Relaxed crystal structures

Zr8W16O63Se (R3), relaxed in r2SCAN:
{"group": "R3", "cell": {"a": 13.011, "c": 32.014}, "sites": [["Se", "3a", 0, 0, 0.2316], ["Zr", "3a", 0, 0, 0.1218], ["Zr", "3a", 0, 0, 0.6241], ["Zr", "9b", -0.0002, 0.5005, 0.1249], ["Zr", "9b", -0.0001, 0.5041, 0.6242], ["W", "3a", 0, 0, 0.3025], ["W", "3a", 0, 0, 0.7957], ["W", "9b", 0.2284, 0.9531, 0.0661], ["W", "9b", 0.2319, 0.9581, 0.568], ["W", "3a", 0, 0, 0.4281], ["W", "3a", 0, 0, 0.9253], ["W", "9b", 0.4022, 0.3, 0.025], ["W", "9b", 0.403, 0.3018, 0.5232], ["O", "3a", 0, 0, 0.7422], ["O", "9b", 0.1562, 0.809, 0.0832], ["O", "9b", 0.1622, 0.816, 0.5869], ["O", "3a", 0, 0, 0.3738], ["O", "3a", 0, 0, 0.8711], ["O", "9b", 0.3324, 0.1552, 0.0432], ["O", "9b", 0.3319, 0.1559, 0.5405], ["O", "9b", 0.8506, 0.9311, 0.4463], ["O", "9b", 0.8497, 0.9301, 0.9433], ["O", "9b", 0.8582, 0.9965, 0.1564], ["O", "9b", 0.8627, 0.9935, 0.6617], ["O", "9b", 0.6841, 0.0325, 0.3257], ["O", "9b", 0.6892, 0.0335, 0.8262], ["O", "9b", 0.9341, 0.7134, 0.2343], ["O", "9b", 0.9343, 0.7135, 0.7354], ["O", "9b", 0.1324, 0.006, 0.0855], ["O", "9b", 0.1367, 0.0117, 0.5882], ["O", "9b", 0.1585, 0.083, 0.3112], ["O", "9b", 0.1571, 0.0732, 0.8071], ["O", "9b", 0.7329, 0.6241, 0.3435], ["O", "9b", 0.7354, 0.6265, 0.8456], ["O", "9b", 0.9746, 0.2895, 0.2588], ["O", "9b", 0.9716, 0.2954, 0.7584]]}

Zr8W16O63Te (R3), relaxed in r2SCAN:
{"group": "R3", "cell": {"a": 13.005, "c": 32.058}, "sites": [["Te", "3a", 0, 0, 0.229], ["Zr", "3a", 0, 0, 0.12], ["Zr", "3a", 0, 0, 0.6236], ["Zr", "9b", -0.0009, 0.4995, 0.125], ["Zr", "9b", -0.0003, 0.5052, 0.6238], ["W", "3a", 0, 0, 0.3064], ["W", "3a", 0, 0, 0.7957], ["W", "9b", 0.2285, 0.952, 0.0651], ["W", "9b", 0.2338, 0.9595, 0.568], ["W", "3a", 0, 0, 0.43], ["W", "3a", 0, 0, 0.9254], ["W", "9b", 0.4031, 0.3002, 0.025], ["W", "9b", 0.4047, 0.3031, 0.5223], ["O", "3a", 0, 0, 0.7423], ["O", "9b", 0.1561, 0.8072, 0.0816], ["O", "9b", 0.1651, 0.818, 0.5874], ["O", "3a", 0, 0, 0.3756], ["O", "3a", 0, 0, 0.8714], ["O", "9b", 0.3344, 0.1555, 0.0434], ["O", "9b", 0.3332, 0.1567, 0.539], ["O", "9b", 0.8509, 0.9319, 0.448], ["O", "9b", 0.8496, 0.9299, 0.9434], ["O", "9b", 0.8559, 0.9984, 0.1531], ["O", "9b", 0.8632, 0.994, 0.6615], ["O", "9b", 0.6829, 0.0327, 0.3258], ["O", "9b", 0.6905, 0.0337, 0.8264], ["O", "9b", 0.9333, 0.7125, 0.2337], ["O", "9b", 0.9339, 0.714, 0.7354], ["O", "9b", 0.1311, 0.0038, 0.0837], ["O", "9b", 0.1378, 0.0128, 0.5878], ["O", "9b", 0.1592, 0.0864, 0.3129], ["O", "9b", 0.1568, 0.0713, 0.8072], ["O", "9b", 0.7319, 0.6253, 0.3425], ["O", "9b", 0.7357, 0.6285, 0.8457], ["O", "9b", 0.9752, 0.2872, 0.2586], ["O", "9b", 0.9705, 0.2963, 0.7582]]}

PdZr7W16O64 (R3), relaxed in r2SCAN:
{"group": "R3", "cell": {"a": 12.931, "c": 31.72}, "sites": [["Pd", "3a", 0, 0, 0.1251], ["Zr", "3a", 0, 0, 0.6263], ["Zr", "9b", 0.0018, 0.4996, 0.1247], ["Zr", "9b", 0.001, 0.5037, 0.6244], ["W", "3a", 0, 0, 0.2978], ["W", "3a", 0, 0, 0.7929], ["W", "9b", 0.2121, 0.9534, 0.0686], ["W", "9b", 0.2296, 0.9596, 0.5693], ["W", "3a", 0, 0, 0.4271], ["W", "3a", 0, 0, 0.9214], ["W", "9b", 0.3991, 0.297, 0.0264], ["W", "9b", 0.4061, 0.3027, 0.5222], ["O", "3a", 0, 0, 0.2439], ["O", "3a", 0, 0, 0.7389], ["O", "9b", 0.1183, 0.8094, 0.0844], ["O", "9b", 0.1589, 0.8181, 0.5897], ["O", "3a", 0, 0, 0.3725], ["O", "3a", 0, 0, 0.8667], ["O", "9b", 0.3312, 0.1537, 0.0475], ["O", "9b", 0.326, 0.1555, 0.5391], ["O", "9b", 0.8516, 0.9471, 0.4456], ["O", "9b", 0.8491, 0.9289, 0.9395], ["O", "9b", 0.8673, 0.9909, 0.1604], ["O", "9b", 0.8569, 0.9851, 0.6623], ["O", "9b", 0.6838, 0.0355, 0.3265], ["O", "9b", 0.6907, 0.0236, 0.8239], ["O", "9b", 0.9367, 0.7179, 0.2347], ["O", "9b", 0.9276, 0.7133, 0.7343], ["O", "9b", 0.1344, 0.0284, 0.0891], ["O", "9b", 0.1383, 0.0183, 0.5893], ["O", "9b", 0.1588, 0.079, 0.3092], ["O", "9b", 0.1572, 0.0592, 0.8038], ["O", "9b", 0.7325, 0.6105, 0.3453], ["O", "9b", 0.7384, 0.6226, 0.8466], ["O", "9b", 0.9785, 0.2905, 0.2597], ["O", "9b", 0.9685, 0.3153, 0.7605]]}

Zr15V2W31O128 (R3), relaxed in r2SCAN:
{"group": "R3", "cell": {"a": 12.964, "c": 63.669}, "sites": [["V", "3a", 0, 0, 0.0608], ["V", "3a", 0, 0, 0.8938], ["Zr", "3a", 0, 0, 0.3123], ["Zr", "3a", 0, 0, 0.5626], ["Zr", "3a", 0, 0, 0.8133], ["Zr", "9b", 0.9989, 0.4934, 0.0626], ["Zr", "9b", 0.9994, 0.4969, 0.3124], ["Zr", "9b", 1.0079, 0.5038, 0.5622], ["Zr", "9b", 1.0006, 0.4996, 0.8117], ["W", "3a", 0, 0, 0.149], ["W", "3a", 0, 0, 0.3975], ["W", "3a", 0, 0, 0.6483], ["W", "9b", 0.7773, 0.0428, 0.035], ["W", "9b", 0.7708, 0.0434, 0.2842], ["W", "9b", 0.7742, 0.0461, 0.533], ["W", "9b", 0.7749, 0.0434, 0.784], ["W", "3a", 0, 0, 0.2132], ["W", "3a", 0, 0, 0.4611], ["W", "3a", 0, 0, 0.7127], ["W", "3a", 0, 0, 0.9637], ["W", "9b", 0.6027, 0.7063, 0.013], ["W", "9b", 0.5998, 0.6994, 0.2625], ["W", "9b", 0.6022, 0.6997, 0.512], ["W", "9b", 0.5865, 0.6964, 0.7604], ["O", "3a", 0, 0, 0.1221], ["O", "3a", 0, 0, 0.3705], ["O", "3a", 0, 0, 0.6214], ["O", "3a", 0, 0, 0.8686], ["O", "9b", 0.8589, 0.1848, 0.0447], ["O", "9b", 0.8442, 0.1856, 0.294], ["O", "9b", 0.8475, 0.1917, 0.541], ["O", "9b", 0.8473, 0.1844, 0.7942], ["O", "3a", 0, 0, 0.1857], ["O", "3a", 0, 0, 0.4338], ["O", "3a", 0, 0, 0.6856], ["O", "3a", 0, 0, 0.937], ["O", "9b", 0.6828, 0.8495, 0.0238], ["O", "9b", 0.6707, 0.8459, 0.2712], ["O", "9b", 0.6766, 0.8441, 0.5216], ["O", "9b", 0.6667, 0.8436, 0.7684], ["O", "9b", 0.1505, 0.0719, 0.2224], ["O", "9b", 0.1507, 0.0693, 0.47], ["O", "9b", 0.1498, 0.0602, 0.7217], ["O", "9b", 0.1513, 0.0714, 0.973], ["O", "9b", 0.1234, 0.0062, 0.0794], ["O", "9b", 0.146, 0.024, 0.3315], ["O", "9b", 0.1375, 0.0041, 0.5812], ["O", "9b", 0.1416, 0.0112, 0.8306], ["O", "9b", 0.3111, 0.967, 0.1617], ["O", "9b", 0.3155, 0.9841, 0.4114], ["O", "9b", 0.3152, 0.9685, 0.6633], ["O", "9b", 0.3122, 0.9682, 0.9129], ["O", "9b", 0.0628, 0.2753, 0.1165], ["O", "9b", 0.0671, 0.2839, 0.3671], ["O", "9b", 0.0646, 0.2884, 0.6183], ["O", "9b", 0.0694, 0.2928, 0.8666], ["O", "9b", 0.8779, 0.9892, 0.046], ["O", "9b", 0.8638, 0.9859, 0.2943], ["O", "9b", 0.8674, 0.9932, 0.5444], ["O", "9b", 0.8611, 0.9802, 0.7942], ["O", "9b", 0.8412, 0.9289, 0.154], ["O", "9b", 0.842, 0.9328, 0.4028], ["O", "9b", 0.8423, 0.9232, 0.6542], ["O", "9b", 0.848, 0.9265, 0.9008], ["O", "9b", 0.2699, 0.3828, 0.1712], ["O", "9b", 0.2591, 0.3825, 0.4226], ["O", "9b", 0.2619, 0.3774, 0.6741], ["O", "9b", 0.2625, 0.3706, 0.9231], ["O", "9b", 0.0235, 0.7059, 0.1283], ["O", "9b", 0.0288, 0.6988, 0.38], ["O", "9b", 0.025, 0.7065, 0.6303], ["O", "9b", 0.0256, 0.7023, 0.8788]]}

Zr8OsW15O64 (R3), relaxed in r2SCAN:
{"group": "R3", "cell": {"a": 13.001, "c": 31.999}, "sites": [["Zr", "3a", 0, 0, 0], ["Zr", "3a", 0, 0, 0.5002], ["Zr", "9b", 0.0014, 0.5028, 0.4993], ["Zr", "9b", 0.0022, 0.5028, 0.9995], ["Os", "3a", 0, 0, 0.3002], ["W", "3a", 0, 0, 0.1678], ["W", "3a", 0, 0, 0.6697], ["W", "3a", 0, 0, 0.799], ["W", "9b", 0.0334, 0.7672, 0.0663], ["W", "9b", 0.033, 0.7667, 0.5665], ["W", "9b", 0.0452, 0.2734, 0.4428], ["W", "9b", 0.0457, 0.273, 0.9424], ["O", "3a", 0, 0, 0.1144], ["O", "3a", 0, 0, 0.2462], ["O", "3a", 0, 0, 0.6162], ["O", "3a", 0, 0, 0.7448], ["O", "9b", 0.0068, 0.8682, 0.537], ["O", "9b", 0.0079, 0.8689, 0.0367], ["O", "9b", 0.0102, 0.6456, 0.0338], ["O", "9b", 0.0111, 0.6458, 0.5337], ["O", "9b", 0.0383, 0.3441, 0.2998], ["O", "9b", 0.0396, 0.3467, 0.8003], ["O", "9b", 0.0425, 0.4445, 0.0535], ["O", "9b", 0.0443, 0.4459, 0.5529], ["O", "9b", 0.0685, 0.92, 0.3205], ["O", "9b", 0.0701, 0.9202, 0.8174], ["O", "9b", 0.1109, 0.7325, 0.2768], ["O", "9b", 0.1115, 0.7315, 0.7768], ["O", "9b", 0.1341, 0.0086, 0.4637], ["O", "9b", 0.1344, 0.0091, 0.9635], ["O", "9b", 0.155, 0.8107, 0.96], ["O", "9b", 0.1562, 0.0745, 0.1807], ["O", "9b", 0.1572, 0.8115, 0.4608], ["O", "9b", 0.1577, 0.0744, 0.6808], ["O", "9b", 0.16, 0.3385, 0.5844], ["O", "9b", 0.1604, 0.3393, 0.0842]]}

BiZr7W16O64 (R3), relaxed in r2SCAN:
{"group": "R3", "cell": {"a": 13.033, "c": 63.765}, "sites": [["Bi", "3a", 0, 0, 0.0612], ["Bi", "3a", 0, 0, 0.5667], ["Zr", "3a", 0, 0, 0.3123], ["Zr", "3a", 0, 0, 0.8135], ["Zr", "9b", 0.9983, 0.4948, 0.0627], ["Zr", "9b", 0.9987, 0.4967, 0.3123], ["Zr", "9b", 0.999, 0.5079, 0.5624], ["Zr", "9b", 0.9982, 0.4977, 0.8126], ["W", "3a", 0, 0, 0.1479], ["W", "3a", 0, 0, 0.3978], ["W", "3a", 0, 0, 0.6467], ["W", "3a", 0, 0, 0.8983], ["W", "9b", 0.7696, 0.0346, 0.0347], ["W", "9b", 0.7683, 0.0471, 0.2837], ["W", "9b", 0.7787, 0.0429, 0.5335], ["W", "9b", 0.775, 0.0478, 0.7843], ["W", "3a", 0, 0, 0.212], ["W", "3a", 0, 0, 0.4616], ["W", "3a", 0, 0, 0.7123], ["W", "3a", 0, 0, 0.9636], ["W", "9b", 0.5962, 0.699, 0.0124], ["W", "9b", 0.6272, 0.7099, 0.2651], ["W", "9b", 0.5969, 0.6933, 0.5127], ["W", "9b", 0.5963, 0.7011, 0.7622], ["O", "3a", 0, 0, 0.121], ["O", "3a", 0, 0, 0.3709], ["O", "3a", 0, 0, 0.6198], ["O", "3a", 0, 0, 0.8715], ["O", "9b", 0.856, 0.1677, 0.0469], ["O", "9b", 0.8244, 0.1944, 0.2894], ["O", "9b", 0.8545, 0.1868, 0.5419], ["O", "9b", 0.8472, 0.1906, 0.7933], ["O", "3a", 0, 0, 0.1847], ["O", "3a", 0, 0, 0.4343], ["O", "3a", 0, 0, 0.6852], ["O", "3a", 0, 0, 0.9364], ["O", "9b", 0.6601, 0.8468, 0.0204], ["O", "9b", 0.699, 0.848, 0.2775], ["O", "9b", 0.6682, 0.8395, 0.5207], ["O", "9b", 0.6717, 0.8459, 0.771], ["O", "9b", 0.1495, 0.0765, 0.2212], ["O", "9b", 0.1498, 0.0661, 0.4705], ["O", "9b", 0.1496, 0.0625, 0.7213], ["O", "9b", 0.1489, 0.0755, 0.9733], ["O", "9b", 0.1326, 0.0066, 0.0808], ["O", "9b", 0.13, -0.0092, 0.3316], ["O", "9b", 0.1824, 0.0375, 0.5826], ["O", "9b", 0.1351, -0.0007, 0.8313], ["O", "9b", 0.3084, 0.9718, 0.1628], ["O", "9b", 0.3142, 0.972, 0.4131], ["O", "9b", 0.3186, 0.9684, 0.6627], ["O", "9b", 0.2985, 0.9391, 0.9149], ["O", "9b", 0.0616, 0.2821, 0.1175], ["O", "9b", 0.0609, 0.2907, 0.3683], ["O", "9b", 0.0726, 0.3003, 0.618], ["O", "9b", 0.0684, 0.2881, 0.8685], ["O", "9b", 0.8529, 0.9587, 0.0427], ["O", "9b", 0.8846, 1.0256, 0.2949], ["O", "9b", 0.8602, 0.9785, 0.5441], ["O", "9b", 0.8654, 0.991, 0.7949], ["O", "9b", 0.8422, 0.9316, 0.1531], ["O", "9b", 0.842, 0.9246, 0.403], ["O", "9b", 0.8435, 0.917, 0.6528], ["O", "9b", 0.8426, 0.9303, 0.9038], ["O", "9b", 0.2696, 0.3889, 0.1717], ["O", "9b", 0.2627, 0.3808, 0.4227], ["O", "9b", 0.2555, 0.3698, 0.6744], ["O", "9b", 0.2844, 0.3775, 0.9221], ["O", "9b", 0.0283, 0.7043, 0.1289], ["O", "9b", 0.0296, 0.7062, 0.3797], ["O", "9b", 0.0227, 0.7054, 0.631], ["O", "9b", 0.0212, 0.6993, 0.8787]]}

Zr7W16SbO64 (R3), relaxed in r2SCAN:
{"group": "R3", "cell": {"a": 13.029, "c": 63.347}, "sites": [["Sb", "3a", 0, 0, 0.0623], ["Sb", "3a", 0, 0, 0.5651], ["Zr", "3a", 0, 0, 0.311], ["Zr", "3a", 0, 0, 0.8147], ["Zr", "9b", 0.9989, 0.495, 0.0624], ["Zr", "9b", 0.9989, 0.495, 0.3128], ["Zr", "9b", 0.9987, 0.5106, 0.5626], ["Zr", "9b", 0.9997, 0.4987, 0.8121], ["W", "3a", 0, 0, 0.1478], ["W", "3a", 0, 0, 0.3977], ["W", "3a", 0, 0, 0.6465], ["W", "3a", 0, 0, 0.8982], ["W", "9b", 0.7765, 0.041, 0.0358], ["W", "9b", 0.761, 0.0324, 0.2839], ["W", "9b", 0.7813, 0.0468, 0.5335], ["W", "9b", 0.7779, 0.048, 0.7849], ["W", "3a", 0, 0, 0.212], ["W", "3a", 0, 0, 0.4618], ["W", "3a", 0, 0, 0.7123], ["W", "3a", 0, 0, 0.9638], ["W", "9b", 0.5981, 0.7056, 0.0126], ["W", "9b", 0.6167, 0.6963, 0.2633], ["W", "9b", 0.6019, 0.6951, 0.5131], ["W", "9b", 0.5935, 0.7007, 0.7612], ["O", "3a", 0, 0, 0.1207], ["O", "3a", 0, 0, 0.3706], ["O", "3a", 0, 0, 0.6194], ["O", "3a", 0, 0, 0.8712], ["O", "9b", 0.859, 0.1773, 0.0474], ["O", "9b", 0.8354, 0.1779, 0.2917], ["O", "9b", 0.8477, 0.1915, 0.5415], ["O", "9b", 0.8494, 0.1884, 0.795], ["O", "3a", 0, 0, 0.1846], ["O", "3a", 0, 0, 0.4344], ["O", "3a", 0, 0, 0.685], ["O", "3a", 0, 0, 0.9364], ["O", "9b", 0.6691, 0.85, 0.0225], ["O", "9b", 0.6597, 0.8366, 0.2736], ["O", "9b", 0.6822, 0.8403, 0.5217], ["O", "9b", 0.674, 0.8457, 0.7698], ["O", "9b", 0.1494, 0.0827, 0.2212], ["O", "9b", 0.1503, 0.0658, 0.4705], ["O", "9b", 0.1499, 0.0612, 0.7212], ["O", "9b", 0.1488, 0.0745, 0.9734], ["O", "9b", 0.1287, 0.0112, 0.0803], ["O", "9b", 0.14, 0.014, 0.3306], ["O", "9b", 0.1691, -0.0101, 0.5785], ["O", "9b", 0.1415, 0.0101, 0.8322], ["O", "9b", 0.305, 0.9728, 0.1626], ["O", "9b", 0.3142, 0.9793, 0.4122], ["O", "9b", 0.321, 0.9675, 0.6632], ["O", "9b", 0.2961, 0.9296, 0.9155], ["O", "9b", 0.0601, 0.278, 0.117], ["O", "9b", 0.0642, 0.2837, 0.3674], ["O", "9b", 0.078, 0.3091, 0.6178], ["O", "9b", 0.0698, 0.2898, 0.8686], ["O", "9b", 0.8651, 0.9727, 0.0448], ["O", "9b", 0.8632, -0.0146, 0.2932], ["O", "9b", 0.8757, 0.9963, 0.5443], ["O", "9b", 0.8633, 0.9856, 0.7957], ["O", "9b", 0.8425, 0.935, 0.1529], ["O", "9b", 0.8422, 0.9289, 0.403], ["O", "9b", 0.8439, 0.91, 0.6527], ["O", "9b", 0.8426, 0.9277, 0.9038], ["O", "9b", 0.2695, 0.3879, 0.1715], ["O", "9b", 0.2568, 0.3841, 0.4233], ["O", "9b", 0.2542, 0.3727, 0.6752], ["O", "9b", 0.2844, 0.3702, 0.9223], ["O", "9b", 0.0272, 0.7041, 0.1284], ["O", "9b", 0.0278, 0.7001, 0.3809], ["O", "9b", 0.0215, 0.7081, 0.6324], ["O", "9b", 0.0157, 0.6976, 0.8786]]}

BiZr7W16O64 (P1), relaxed in r2SCAN:
{"group": "P1", "cell": {"a": 12.996, "b": 13.072, "c": 36.804, "alpha": 135.19, "beta": 89.45, "gamma": 120.26}, "sites": [["Bi", "1a", 0.2629, 0.532, 0.2032], ["Bi", "1a", 0.7342, -0.0147, 0.1862], ["Zr", "1a", 0.2633, 0.5032, 0.4392], ["Zr", "1a", 0.2511, 0.5008, 0.6877], ["Zr", "1a", 0.25, 0.5052, 0.9403], ["Zr", "1a", 0.7505, 0.0065, 0.4387], ["Zr", "1a", 0.7558, 0.003, 0.688], ["Zr", "1a", 0.7491, -0.0052, 0.9358], ["Zr", "1a", 0.2456, 1.0048, 0.1866], ["Zr", "1a", 0.2496, 0.9971, 0.4369], ["Zr", "1a", 0.2505, 0.998, 0.6879], ["Zr", "1a", 0.2484, 0.9986, 0.9382], ["Zr", "1a", 0.7556, 0.4994, 0.1865], ["Zr", "1a", 0.7627, 0.5127, 0.4379], ["Zr", "1a", 0.75, 0.502, 0.6871], ["Zr", "1a", 0.7442, 0.4965, 0.9359], ["W", "1a", 0.6009, 0.1949, 0.1985], ["W", "1a", 0.5886, 0.1779, 0.4384], ["W", "1a", 0.5911, 0.181, 0.6926], ["W", "1a", 0.589, 0.1784, 0.942], ["W", "1a", 0.9127, 0.3142, 0.1008], ["W", "1a", 0.9117, 0.2958, 0.3445], ["W", "1a", 0.9109, 0.317, 0.6028], ["W", "1a", 0.9086, 0.3172, 0.8523], ["W", "1a", 0.0826, 0.9936, 0.0988], ["W", "1a", 0.0925, -0.0122, 0.3482], ["W", "1a", 0.1034, 0.0101, 0.6048], ["W", "1a", 0.0895, 0.0032, 0.8537], ["W", "1a", 0.3995, 0.5017, 0.1033], ["W", "1a", 0.4189, 0.5038, 0.3499], ["W", "1a", 0.4123, 0.5053, 0.6028], ["W", "1a", 0.4051, 0.4965, 0.8524], ["W", "1a", 0.8441, 0.6929, 0.1347], ["W", "1a", 0.8501, 0.7108, 0.3889], ["W", "1a", 0.848, 0.6944, 0.6348], ["W", "1a", 0.8472, 0.6932, 0.8851], ["W", "1a", 0.645, 0.7939, 0.038], ["W", "1a", 0.6824, 0.8293, 0.2946], ["W", "1a", 0.6562, 0.8006, 0.5384], ["W", "1a", 0.6497, 0.8, 0.787], ["W", "1a", 0.3538, 0.0036, 0.0383], ["W", "1a", 0.3654, 0.034, 0.2919], ["W", "1a", 0.356, -0.0054, 0.5354], ["W", "1a", 0.3444, -0.0055, 0.787], ["W", "1a", 0.1447, 0.5004, 0.039], ["W", "1a", 0.1297, 0.4803, 0.2977], ["W", "1a", 0.1509, 0.501, 0.537], ["W", "1a", 0.1535, 0.5042, 0.7887], ["O", "1a", 0.5089, 0.9745, 0.1189], ["O", "1a", 0.4824, 0.9636, 0.3578], ["O", "1a", 0.4789, 0.9656, 0.6121], ["O", "1a", 0.4797, 0.9646, 0.8616], ["O", "1a", 0.0228, 0.5271, 0.1268], ["O", "1a", 0.0018, 0.4455, 0.3429], ["O", "1a", 0.0244, 0.5328, 0.6304], ["O", "1a", 0.017, 0.5301, 0.8784], ["O", "1a", 0.9671, -0.0193, 0.1219], ["O", "1a", 0.9714, -0.0371, 0.3685], ["O", "1a", 1, 0.0189, 0.634], ["O", "1a", 0.9811, 0.0048, 0.8805], ["O", "1a", 0.5317, 0.54, 0.1354], ["O", "1a", 0.5451, 0.505, 0.3643], ["O", "1a", 0.5222, 0.5125, 0.6317], ["O", "1a", 0.5076, 0.4909, 0.8785], ["O", "1a", 0.7431, 0.4747, 0.0535], ["O", "1a", 0.7376, 0.4905, 0.307], ["O", "1a", 0.7384, 0.483, 0.5533], ["O", "1a", 0.7467, 0.48, 0.8036], ["O", "1a", 0.7525, 0.0072, 0.0637], ["O", "1a", 0.7946, 0.0655, 0.3304], ["O", "1a", 0.7515, 0.0118, 0.5629], ["O", "1a", 0.7617, 0.0198, 0.8155], ["O", "1a", 0.2376, -0.0051, 0.0618], ["O", "1a", 0.2637, 0.0304, 0.323], ["O", "1a", 0.2475, -0.0094, 0.5632], ["O", "1a", 0.2373, -0.0021, 0.8156], ["O", "1a", 0.2407, 0.4803, 0.0622], ["O", "1a", 0.2366, 0.4929, 0.3319], ["O", "1a", 0.2588, 0.4965, 0.5621], ["O", "1a", 0.2634, 0.5068, 0.8163], ["O", "1a", 0.0323, 0.8476, 0.165], ["O", "1a", 0.0346, 0.8473, 0.414], ["O", "1a", 0.0337, 0.8335, 0.6609], ["O", "1a", 0.0356, 0.8388, 0.9156], ["O", "1a", 0.7964, 0.8293, 0.1582], ["O", "1a", 0.8221, 0.8709, 0.4196], ["O", "1a", 0.8197, 0.8545, 0.6657], ["O", "1a", 0.8136, 0.8439, 0.9105], ["O", "1a", 0.8061, 0.6175, 0.1623], ["O", "1a", 0.8215, 0.6469, 0.4199], ["O", "1a", 0.8047, 0.6125, 0.6607], ["O", "1a", 0.7926, 0.6082, 0.9098], ["O", "1a", 0.5017, 0.6795, 0.2455], ["O", "1a", 0.4666, 0.6509, 0.4983], ["O", "1a", 0.4648, 0.6618, 0.7436], ["O", "1a", 0.4604, 0.6514, 0.9928], ["O", "1a", 0.3299, 0.8133, 0.2413], ["O", "1a", 0.328, 0.7777, 0.4904], ["O", "1a", 0.3087, 0.7728, 0.7421], ["O", "1a", 0.3259, 0.7903, 0.9977], ["O", "1a", 0.1971, 0.4886, 0.258], ["O", "1a", 0.1908, 0.5088, 0.4919], ["O", "1a", 0.1932, 0.5068, 0.7424], ["O", "1a", 0.1965, 0.5172, 0.997], ["O", "1a", 0.9412, 0.2265, 0.2285], ["O", "1a", 0.964, 0.2743, 0.4891], ["O", "1a", 0.9681, 0.2763, 0.741], ["O", "1a", 0.9555, 0.2751, 0.9881], ["O", "1a", 0.722, 0.685, 0.2461], ["O", "1a", 0.6906, 0.651, 0.487], ["O", "1a", 0.681, 0.6445, 0.7368], ["O", "1a", 0.6762, 0.6384, 0.988], ["O", "1a", 0.3093, 1.029, 0.2458], ["O", "1a", 0.3044, 0.9817, 0.4864], ["O", "1a", 0.3024, 0.9874, 0.7388], ["O", "1a", 0.314, 0.9896, 0.9878], ["O", "1a", 0.5369, 0.2403, 0.1069], ["O", "1a", 0.5572, 0.2545, 0.3541], ["O", "1a", 0.5417, 0.2279, 0.6007], ["O", "1a", 0.5307, 0.2215, 0.8519], ["O", "1a", 0.1854, 0.7261, 0.1063], ["O", "1a", 0.174, 0.7154, 0.356], ["O", "1a", 0.1873, 0.7224, 0.6039], ["O", "1a", 0.1863, 0.7242, 0.8538], ["O", "1a", 0.6808, 0.8634, 0.1028], ["O", "1a", 0.7011, 0.8768, 0.3543], ["O", "1a", 0.7126, 0.8848, 0.6052], ["O", "1a", 0.689, 0.8703, 0.8514], ["O", "1a", 0.0367, 0.3418, 0.136], ["O", "1a", 0.0628, 0.3569, 0.3808], ["O", "1a", 0.0403, 0.3312, 0.6297], ["O", "1a", 0.0441, 0.3536, 0.887], ["O", "1a", 0.1891, 0.2313, 0.1346], ["O", "1a", 0.1792, 0.222, 0.3826], ["O", "1a", 0.2004, 0.2375, 0.6341], ["O", "1a", 0.1871, 0.2345, 0.8852], ["O", "1a", 0.2972, 0.4826, 0.1341], ["O", "1a", 0.3438, 0.4884, 0.3894], ["O", "1a", 0.306, 0.4985, 0.6346], ["O", "1a", 0.2988, 0.4911, 0.8844], ["O", "1a", 0.4537, 0.1548, 0.2071], ["O", "1a", 0.4547, 0.1491, 0.4564], ["O", "1a", 0.4599, 0.1539, 0.7123], ["O", "1a", 0.456, 0.1587, 0.9604], ["O", "1a", 0.6996, 0.1727, 0.2246], ["O", "1a", 0.6871, 0.1459, 0.4571], ["O", "1a", 0.6893, 0.1398, 0.7068], ["O", "1a", 0.6762, 0.1276, 0.9567], ["O", "1a", 0.7019, 0.3846, 0.2101], ["O", "1a", 0.6987, 0.3798, 0.4552], ["O", "1a", 0.6907, 0.3796, 0.7079], ["O", "1a", 0.6989, 0.3801, 0.9586], ["O", "1a", 0.952, 0.7598, 0.0135], ["O", "1a", 0.9699, 0.7495, 0.2631], ["O", "1a", 0.9643, 0.768, 0.5209], ["O", "1a", 0.9539, 0.7637, 0.7693], ["O", "1a", 0.3064, 0.2624, 0.0201], ["O", "1a", 0.3072, 0.2799, 0.2645], ["O", "1a", 0.3156, 0.2695, 0.519], ["O", "1a", 0.3079, 0.2643, 0.768], ["O", "1a", 0.8119, 0.1078, 0.0159], ["O", "1a", 0.771, 0.051, 0.2583], ["O", "1a", 0.7979, 0.1203, 0.5191], ["O", "1a", 0.8041, 0.1142, 0.7678], ["O", "1a", 0.5163, 0.7412, 0.1352], ["O", "1a", 0.5367, 0.7491, 0.3884], ["O", "1a", 0.5457, 0.7421, 0.6367], ["O", "1a", 0.5444, 0.7367, 0.8887], ["O", "1a", 0.8058, 0.3437, 0.1323], ["O", "1a", 0.8508, 0.3994, 0.3921], ["O", "1a", 0.8227, 0.3666, 0.6427], ["O", "1a", 0.8078, 0.3523, 0.8862], ["O", "1a", 0.183, -0.0079, 0.1322], ["O", "1a", 0.1993, 0.0068, 0.3875], ["O", "1a", 0.2084, 0.0192, 0.6409], ["O", "1a", 0.1926, 0.012, 0.8904]]}
